Relaxed point defects in Ag2ZnSiSe4 (I-4)

Each is one defect in a periodic cell, named by the atoms that it adds and removes. Nearby atoms may have rearranged, and its site needn't be the most stable one. Unless it was free, the lattice is the bulk crystal's, which may come from another functional.

As in place of one Se atom (Ag24AsSe47Si12Zn12, charge -1), relaxed in r2SCAN:
96
Lattice="-5.9805 5.9805 -10.79 -8.9708 -8.9708 -5.395 -8.9708 8.9708 5.395" pbc="T T T"
Ag -14.948 -2.984 -16.178
Se -13.211 -1.578 -14.784
Ag -14.955 -0.022 -13.439
Se -13.387 -4.238 -12.219
Se -19.337 1.73 -12.18
Se -13.35 1.746 -12.194
Ag -11.981 -5.932 -10.799
Ag -17.885 0.006 -10.772
Zn -14.967 2.948 -10.784
Zn -20.925 2.987 -10.794
Zn -8.973 2.986 -10.781
Zn -14.889 -2.902 -10.723
Ag -12.016 -0.009 -10.726
Se -10.244 -4.554 -9.355
As -13.605 -1.424 -9.42
Se -16.201 1.418 -9.352
Se -10.214 1.405 -9.393
Se -19.669 4.57 -9.405
Se -13.704 4.552 -9.389
Se -7.723 4.579 -9.404
Se -16.197 7.384 -9.391
Se -10.247 7.377 -9.403
Ag -12.039 -2.937 -8.135
Si -14.879 -0.06 -8.134
Si -8.964 0.005 -8.08
Ag -11.985 2.935 -8.063
Ag -17.939 2.98 -8.11
Ag -5.978 2.996 -8.109
Si -20.926 5.973 -8.088
Si -14.945 5.97 -8.088
Si -8.983 5.983 -8.092
Ag -17.943 8.97 -8.103
Ag -11.951 8.977 -8.091
Se -10.377 -7.231 -6.782
Se -16.364 -1.227 -6.78
Se -10.352 -1.246 -6.773
Se -13.569 1.263 -6.751
Se -7.547 1.274 -6.799
Se -16.37 4.737 -6.784
Se -10.395 4.712 -6.804
Se -13.536 7.233 -6.791
Se -7.581 7.205 -6.789
Se -19.526 7.25 -6.808
Se -16.362 10.705 -6.796
Ag -14.956 -2.97 -5.44
Ag -8.97 -2.995 -5.378
Zn -11.966 0.014 -5.425
Zn -5.973 0.022 -5.395
Ag -14.963 3 -5.386
Ag -8.978 2.988 -5.39
Zn -17.976 5.989 -5.393
Zn -11.947 5.982 -5.388
Ag -14.964 8.963 -5.399
Se -10.702 -4.416 -3.987
Se -13.204 -1.591 -4.01
Se -7.226 -1.564 -4.009
Se -16.697 1.584 -3.992
Se -10.711 1.577 -3.991
Se -4.713 1.585 -3.988
Se -13.212 4.406 -3.987
Se -7.22 4.375 -4.017
Se -16.693 7.558 -3.997
Se -10.684 7.563 -3.992
Se -13.211 10.367 -4.009
Si -11.957 -2.994 -2.7
Si -5.984 -2.977 -2.7
Ag -14.945 -0.007 -2.721
Ag -8.975 -0.009 -2.697
Ag -2.992 0.006 -2.684
Si -17.946 2.997 -2.695
Si -11.951 2.996 -2.695
Si -5.99 2.988 -2.692
Ag -14.959 5.984 -2.696
Ag -8.898 5.986 -2.692
Si -11.948 8.971 -2.699
Se -10.547 -1.743 -1.402
Se -4.569 -1.735 -1.395
Se -13.364 1.737 -1.401
Se -7.403 1.725 -1.396
Se -16.53 4.244 -1.39
Se -4.582 4.223 -1.383
Se -10.535 4.256 -1.406
Se -13.369 7.723 -1.401
Se -10.57 10.237 -1.384
Ag -11.95 -0.002 -0.006
Ag -6.001 -0.01 -0.009
Zn -14.946 2.988 0.006
Zn -8.968 2.993 0.002
Zn -3.003 2.986 0.004
Ag -11.958 5.982 -0.012
Zn -8.967 8.965 -0.012
Se -13.697 4.584 1.389
Se -7.709 4.58 1.393
Se -10.232 7.391 1.407
Si -8.97 5.98 2.696
Se -7.562 7.236 3.996

As in place of one Se atom (Ag24AsSe47Si12Zn12, charge +1), relaxed in r2SCAN:
96
Lattice="-5.9805 5.9805 -10.79 -8.9708 -8.9708 -5.395 -8.9708 8.9708 5.395" pbc="T T T"
Se -13.223 -1.578 -14.787
Ag -14.973 -0.005 -13.5
Se -13.398 -4.244 -12.193
Se -19.349 1.737 -12.177
Se -13.366 1.696 -12.145
Zn -14.952 2.99 -10.769
Zn -8.962 3.022 -10.81
Ag -11.974 5.984 -10.773
Zn -14.946 -2.958 -10.724
Ag -12.012 -0.052 -10.705
Se -10.223 -4.573 -9.377
As -13.665 -1.408 -9.387
Se -16.171 1.366 -9.385
Se -10.218 1.411 -9.427
Se -19.686 4.577 -9.391
Se -13.691 4.566 -9.385
Se -7.717 4.582 -9.385
Se -16.212 7.383 -9.4
Se -10.221 7.415 -9.426
Ag -11.979 -2.925 -8.2
Si -8.969 -0.007 -8.134
Ag -17.936 2.969 -8.149
Ag -11.958 2.96 -8.081
Ag -5.996 2.982 -8.092
Si -20.951 5.974 -8.087
Si -14.952 5.98 -8.096
Si -8.972 6.005 -8.101
Ag -17.942 8.953 -8.084
Ag -11.951 8.973 -8.089
Si -14.924 -0.006 -8.021
Se -10.4 -7.23 -6.791
Se -10.413 -1.242 -6.829
Se -7.589 1.236 -6.802
Se -16.375 4.708 -6.819
Se -10.401 4.747 -6.823
Se -19.534 7.232 -6.787
Se -13.552 7.237 -6.793
Se -7.573 7.247 -6.778
Se -16.372 10.71 -6.796
Se -16.357 -1.258 -6.74
Se -13.558 1.306 -6.724
Ag -9.02 2.981 -5.451
Zn -11.972 -5.931 -5.439
Ag -8.999 -2.958 -5.422
Zn -11.968 0.04 -5.372
Zn -5.996 0.001 -5.391
Ag -20.927 3.01 -5.434
Zn -17.935 5.973 -5.409
Zn -11.965 5.988 -5.392
Ag -14.958 8.98 -5.411
Ag -8.984 8.977 -5.379
Zn -11.97 11.965 -5.392
Ag -14.981 3.041 -5.344
Se -10.706 -4.39 -4.008
Se -13.204 -1.583 -3.995
Se -7.254 -1.598 -3.984
Se -16.691 1.585 -3.98
Se -10.686 1.585 -3.968
Se -4.732 1.602 -4.017
Se -13.208 4.413 -3.979
Se -7.292 4.384 -4.04
Se -16.676 7.548 -4.009
Se -10.71 7.561 -3.981
Se -13.227 10.379 -3.997
Si -11.957 -2.991 -2.688
Si -5.98 -3.009 -2.684
Ag -14.95 -0.01 -2.698
Ag -8.949 0.014 -2.661
Ag -2.994 0.006 -2.709
Si -17.941 2.986 -2.678
Si -11.961 2.998 -2.682
Si -6.002 3.017 -2.748
Ag -14.954 5.976 -2.671
Ag -8.947 5.995 -2.677
Si -11.969 8.976 -2.696
Se -4.578 4.345 -1.492
Se -10.542 -1.74 -1.387
Se -4.591 -1.72 -1.399
Se -13.373 1.738 -1.394
Se -7.357 1.777 -1.382
Se -16.544 4.251 -1.378
Se -10.552 4.263 -1.394
Se -13.376 7.726 -1.384
Se -10.544 10.238 -1.413
Ag -11.969 -0.003 -0.003
Ag -0.014 0.01 0.004
Zn -14.953 2.989 0.009
Zn -8.991 2.997 -0.001
Ag -11.976 5.982 -0.003
Zn -8.984 8.98 0.019
Ag -5.999 5.966 0.063
Se -13.693 4.568 1.41
Se -7.73 4.561 1.418
Se -10.238 7.387 1.397
Si -8.978 5.989 2.705
Se -7.571 7.244 4.002

As in place of one Se atom (Ag24AsSe47Si12Zn12, atomic moments summing to 0.6 μB), relaxed in r2SCAN:
96
Lattice="-5.9805 5.9805 -10.79 -8.9708 -8.9708 -5.395 -8.9708 8.9708 5.395" pbc="T T T"
Se -13.226 -1.58 -14.779
Ag -14.969 -0.013 -13.464
Se -13.399 -4.243 -12.202
Se -19.346 1.737 -12.178
Se -13.364 1.707 -12.152
Ag -11.98 -5.957 -10.812
Ag -17.937 0.004 -10.776
Zn -14.957 2.986 -10.775
Zn -8.967 3.006 -10.79
Ag -11.97 5.977 -10.78
Zn -14.943 -2.952 -10.734
Ag -11.982 -0.045 -10.709
Se -10.23 -4.572 -9.385
As -13.661 -1.42 -9.412
Se -16.197 1.402 -9.381
Se -10.218 1.42 -9.391
Se -19.683 4.575 -9.398
Se -13.696 4.565 -9.384
Se -7.718 4.585 -9.391
Se -16.208 7.386 -9.393
Se -10.238 7.404 -9.407
Ag -11.981 -2.923 -8.167
Si -14.928 -0.008 -8.075
Si -8.97 0.001 -8.095
Ag -17.941 2.983 -8.114
Ag -11.981 2.964 -8.061
Ag -5.993 2.985 -8.101
Si -20.946 5.97 -8.088
Si -14.951 5.979 -8.09
Si -8.977 5.997 -8.097
Ag -17.94 8.964 -8.091
Ag -11.958 8.976 -8.082
Se -10.386 -7.226 -6.785
Se -16.361 -1.244 -6.769
Se -10.387 -1.245 -6.781
Se -7.572 1.252 -6.787
Se -16.371 4.726 -6.801
Se -10.398 4.737 -6.81
Se -19.53 7.235 -6.799
Se -13.548 7.238 -6.791
Se -7.579 7.23 -6.784
Se -16.366 10.71 -6.792
Se -13.574 1.285 -6.736
Ag -8.975 -8.962 -5.391
Zn -11.973 -5.959 -5.411
Ag -8.986 -2.984 -5.387
Zn -11.978 0.027 -5.383
Zn -5.991 -0.004 -5.387
Ag -14.979 3.025 -5.359
Ag -9.008 2.986 -5.417
Zn -17.948 5.982 -5.401
Zn -11.966 5.984 -5.391
Ag -14.96 8.972 -5.401
Zn -11.963 11.961 -5.395
Se -10.708 -4.405 -3.989
Se -13.212 -1.585 -3.993
Se -7.247 -1.594 -3.978
Se -16.694 1.581 -3.984
Se -10.703 1.581 -3.973
Se -4.731 1.587 -4.001
Se -13.216 4.41 -3.98
Se -7.263 4.383 -4.023
Se -16.691 7.559 -3.999
Se -10.705 7.561 -3.988
Se -13.221 10.374 -4.001
Si -11.958 -2.99 -2.69
Si -5.98 -3.006 -2.681
Ag -14.954 -0.005 -2.698
Ag -8.961 0.008 -2.67
Ag -2.994 0.006 -2.689
Si -17.943 2.992 -2.688
Si -11.962 2.997 -2.684
Si -5.994 3.006 -2.72
Ag -14.96 5.982 -2.682
Ag -8.947 5.99 -2.685
Si -11.961 8.975 -2.695
Se -10.549 -1.737 -1.391
Se -4.578 -1.733 -1.393
Se -13.376 1.737 -1.394
Se -7.37 1.757 -1.379
Se -16.54 4.248 -1.384
Se -10.552 4.256 -1.393
Se -4.571 4.298 -1.443
Se -13.373 7.722 -1.392
Se -10.555 10.235 -1.396
Ag -11.964 0 -0.001
Zn -14.96 2.985 0.009
Zn -8.981 2.996 0.004
Ag -11.971 5.983 0.002
Ag -5.993 5.985 0.018
Zn -8.977 8.973 0.006
Se -13.699 4.567 1.403
Se -7.721 4.569 1.408
Se -10.236 7.391 1.405
Si -8.974 5.986 2.702
Se -7.568 7.24 4.004

One interstitial H atom (Ag12HSe24Si6Zn6, charge +1), loosely relaxed in r2SCAN:
49
Lattice="-8.9708 2.9903 -5.395 -2.9903 8.9708 5.395 2.9903 8.9708 -5.395" pbc="T T T"
Ag -5.997 8.912 -8.099
Si -3.026 11.952 -8.098
Ag -5.985 14.96 -8.086
Se -7.594 7.24 -6.776
Se -4.426 10.667 -6.814
Se -7.6 13.219 -6.813
Zn -6.092 11.836 -5.502
Zn -6.034 5.986 -5.375
Ag -3.059 8.947 -5.384
Ag 2.962 8.977 -5.388
Se -1.204 10.282 -4.088
Se -4.894 13.677 -4.147
Se -7.282 16.334 -4.071
Se -7.269 4.39 -3.99
Se -4.744 7.54 -3.975
Se 1.269 7.519 -4.001
Se -7.273 10.378 -3.97
H -4.147 12.814 -3.129
Ag -3.022 5.955 -2.653
Si 0.006 8.912 -2.718
Si -5.986 8.968 -2.709
Ag -9.029 11.958 -2.682
Si -6.104 15.043 -2.627
Ag -2.586 11.594 -2.325
Se -1.421 1.727 -1.411
Se -4.61 4.219 -1.379
Se -7.405 7.736 -1.397
Se -1.427 7.701 -1.406
Se -10.599 10.225 -1.396
Se -4.614 10.256 -1.365
Se -7.436 13.696 -1.385
Se -1.49 13.759 -1.42
Se -4.602 16.238 -1.414
Ag -0.112 11.964 -0.089
Zn -2.981 2.994 -0.025
Ag -5.922 6.034 -0.048
Ag -0.029 5.978 0.021
Zn -8.998 8.998 -0.023
Zn -2.991 8.974 -0.012
Zn -3.069 14.973 0.041
Ag -6.03 11.982 0.051
Se -1.758 4.555 1.406
Se -4.252 7.411 1.393
Se -7.754 10.547 1.398
Se -1.748 10.556 1.396
Se -4.276 13.363 1.411
Si -3.008 5.982 2.669
Ag -5.992 8.996 2.674
Si -3.006 11.958 2.698

One interstitial H atom (Ag12HSe24Si6Zn6, charge -1), loosely relaxed in r2SCAN:
49
Lattice="-8.9708 2.9903 -5.395 -2.9903 8.9708 5.395 2.9903 8.9708 -5.395" pbc="T T T"
Si -3.011 11.923 -8.112
Ag -6.05 8.891 -7.959
Se -7.511 13.163 -6.883
Se -4.416 10.659 -6.816
Se -7.604 7.3 -6.552
Zn -5.965 5.972 -5.372
Ag -2.956 8.955 -5.408
Zn -5.973 11.936 -5.426
Ag -3.027 14.945 -5.399
Zn -6.036 17.919 -5.385
Se -7.236 4.324 -4.06
Se 1.257 7.499 -4.043
Se -4.711 7.574 -3.982
Se -7.215 10.409 -3.951
Se -1.205 10.366 -4.042
Se -4.744 13.516 -4
Se -7.304 16.316 -4.029
Ag -8.929 5.97 -2.795
Si 0.016 8.917 -2.759
Si -5.977 8.967 -2.683
Ag -2.963 11.915 -2.712
Si -0.04 14.905 -2.702
Si -6.003 14.957 -2.735
Ag -3.107 5.934 -2.64
Ag -9.007 11.875 -2.604
Se -1.249 1.938 -1.593
Se -1.426 7.695 -1.455
Se -4.562 16.269 -1.523
Se -4.631 4.174 -1.351
Se -7.416 7.715 -1.413
Se -4.563 10.211 -1.377
Se -7.392 13.709 -1.405
Se -1.448 13.673 -1.398
Se -10.643 10.195 -1.341
Ag -0.195 0.108 -0.119
Zn -2.878 2.89 -0.14
Ag 0.012 11.838 -0.106
Zn -2.972 8.929 0.006
Ag -6.045 11.903 -0.001
Zn -3.117 14.952 -0.044
Ag -0.093 6.099 0.137
Se -4.402 13.44 1.34
Se -1.778 4.541 1.394
Se -4.263 7.349 1.381
Se -1.659 10.428 1.373
Se -7.736 10.487 1.42
H -1.648 13.173 1.491
Si -2.576 12.373 2.305
Ag -5.793 9.099 2.781

One interstitial H atom (Ag24HSe48Si12Zn12, atomic moments summing to 0.7 μB), relaxed in r2SCAN:
97
Lattice="-5.9805 5.9805 -10.79 -8.9708 -8.9708 -5.395 -8.9708 8.9708 5.395" pbc="T T T"
Ag -14.937 -2.999 -16.162
Se -13.205 -1.571 -14.783
Ag -14.956 0.021 -13.507
Se -13.361 -4.229 -12.195
Se -19.345 1.755 -12.22
Se -13.367 1.763 -12.191
Zn -14.93 -2.968 -10.791
Ag -11.973 -0.001 -10.815
Zn -14.938 3.017 -10.779
Zn -9.004 3.043 -10.838
Se -10.239 1.454 -9.472
Se -10.26 -4.618 -9.386
Se -13.67 -1.413 -9.38
Se -16.188 1.402 -9.423
Se -19.681 4.576 -9.416
Se -13.684 4.622 -9.381
Se -7.713 4.566 -9.385
Se -16.216 7.405 -9.41
Se -10.222 7.416 -9.392
H -7.558 0.812 -9.346
Si -8.69 0.173 -8.326
Ag -17.961 2.957 -8.162
Si -14.932 0.008 -8.107
Ag -11.963 2.974 -8.117
Si -20.922 5.985 -8.103
Si -14.966 6.013 -8.091
Si -8.961 5.995 -8.107
Ag -11.979 8.94 -8.064
Ag -17.938 8.981 -8.093
Ag -11.829 -2.885 -8.029
Ag -5.962 2.975 -8.036
Se -10.25 -1.083 -6.926
Se -16.356 4.68 -6.853
Se -10.362 -7.244 -6.77
Se -16.344 -1.242 -6.801
Se -13.528 1.257 -6.8
Se -10.414 4.764 -6.824
Se -19.506 7.225 -6.796
Se -7.554 7.244 -6.801
Se -16.358 10.733 -6.807
Se -7.545 1.344 -6.68
Se -13.647 7.323 -6.722
Ag -9.07 -2.888 -5.511
Zn -11.86 -0.011 -5.481
Zn -17.979 5.859 -5.462
Zn -11.953 -5.96 -5.404
Ag -14.919 -2.974 -5.399
Zn -17.936 0.003 -5.411
Zn -5.961 0.028 -5.371
Ag -14.951 2.981 -5.408
Ag -9.035 3.078 -5.356
Zn -11.982 6.036 -5.431
Ag -8.988 8.985 -5.421
Zn -11.964 11.958 -5.414
Ag -15.206 8.929 -5.203
Se -13.17 4.373 -4.05
Se -10.68 -4.368 -4.023
Se -13.156 -1.555 -4.043
Se -7.24 -1.598 -4.049
Se -16.679 1.578 -4.002
Se -10.683 1.574 -3.989
Se -4.709 1.593 -3.966
Se -7.215 4.42 -4.003
Se -10.704 7.567 -4.006
Se -13.234 10.357 -4.036
Se -16.682 7.236 -3.894
Si -11.938 -2.969 -2.717
Si -5.986 -2.966 -2.715
Ag -14.915 -0.017 -2.742
Ag -8.924 -0.008 -2.718
Ag -2.934 0.014 -2.717
Si -17.936 2.975 -2.695
Si -11.937 2.985 -2.708
Si -5.956 3.025 -2.689
Ag -8.955 5.995 -2.701
Si -11.966 8.976 -2.717
Ag -14.814 5.816 -2.581
Se -10.536 -1.717 -1.403
Se -4.581 -1.676 -1.448
Se -13.369 1.745 -1.419
Se -7.383 1.769 -1.409
Se -10.545 4.26 -1.409
Se -4.526 4.293 -1.424
Se -13.373 7.739 -1.399
Se -10.554 10.229 -1.419
Se -16.569 4.233 -1.349
Ag -11.969 0.006 -0.018
Ag -5.977 0.038 -0.014
Zn -14.933 2.991 0
Zn -8.962 3.016 -0.003
Ag -11.976 5.975 -0.017
Ag -11.988 11.941 -0.03
Se -13.692 4.578 1.403
Se -7.688 4.584 1.392
Se -10.213 7.376 1.366
Si -8.95 5.99 2.683
Se -7.547 7.254 3.981
